Relaxed structures from a DFT study of the aqueous cleavage of the Ti-N bond of Ti(OH)3-NHTi(OH)3 (a cluster model of the oxidised surface of a nitride of Ti) by water; 3 further explicit waters, hydrolysis

They can include metastable forms and fragments. Learned potentials proposed many of the starting structures.

The reactants' complex (15 H, 1 N, 10 O and 2 Ti atoms, singlet), relaxed in B3LYP-D4 in a continuum of water:
28
pbc="F F F"
O 1.139 0.171 -2.594
Ti 0.899 -1.045 -1.462
O 1.789 -2.614 -1.883
O -0.913 -1.375 -1.182
N 1.644 -0.282 0.323
Ti 0.423 0.933 1.522
O 0.74 2.343 0.446
O -1.367 0.737 1.348
O 1.041 1.617 3.108
O 0.36 -1.026 2.623
O -0.199 2.413 -2.096
O -2.357 1.037 -1.171
O -1.136 -2.687 1.188
H 2.469 0.276 0.078
H 2.408 -2.702 -2.624
H -1.548 -0.631 -1.273
H 1.984 -1.068 0.887
H 0.43 2.476 -0.487
H -1.817 0.933 0.486
H 0.817 1.249 3.977
H -0.03 -0.954 3.509
H -0.194 -1.704 2.135
H -0.077 3.12 -2.747
H 0.33 1.627 -2.412
H -3.244 1.321 -1.436
H -1.719 1.65 -1.611
H -1.11 -2.246 0.299
H -0.759 -3.568 1.047

The products' complex (15 H, 1 N, 10 O and 2 Ti atoms, singlet), relaxed in B3LYP-D4 in a continuum of water:
28
pbc="F F F"
O 2.176 -3.591 2.515
Ti 1.582 -2.136 2.007
O -0.284 -2.086 1.972
O 2.305 -0.688 2.935
N 2.201 -1.89 -0.012
Ti 0.231 1.428 0.508
O 1.352 1.629 1.914
O 1.186 0.743 -0.9
O -1.112 0.229 0.857
O -0.534 3.016 0.089
O -0.323 0.014 -3.052
O -2.563 0.161 -1.453
O -2.524 2.899 -1.763
H 1.817 -2.615 -0.627
H -0.867 -2.845 2.12
H 3.031 -0.738 3.575
H 3.22 -1.927 -0.115
H 1.765 0.834 2.348
H 0.7 0.509 -1.736
H -0.899 -0.651 1.271
H -0.393 0.705 -3.728
H -1.262 3.06 -0.589
H -1.191 0.024 -2.584
H -3.347 3.317 -1.467
H -3.331 -0.429 -1.455
H 1.885 -0.973 -0.38
H -2.139 0.075 -0.561
H -2.685 1.928 -1.69
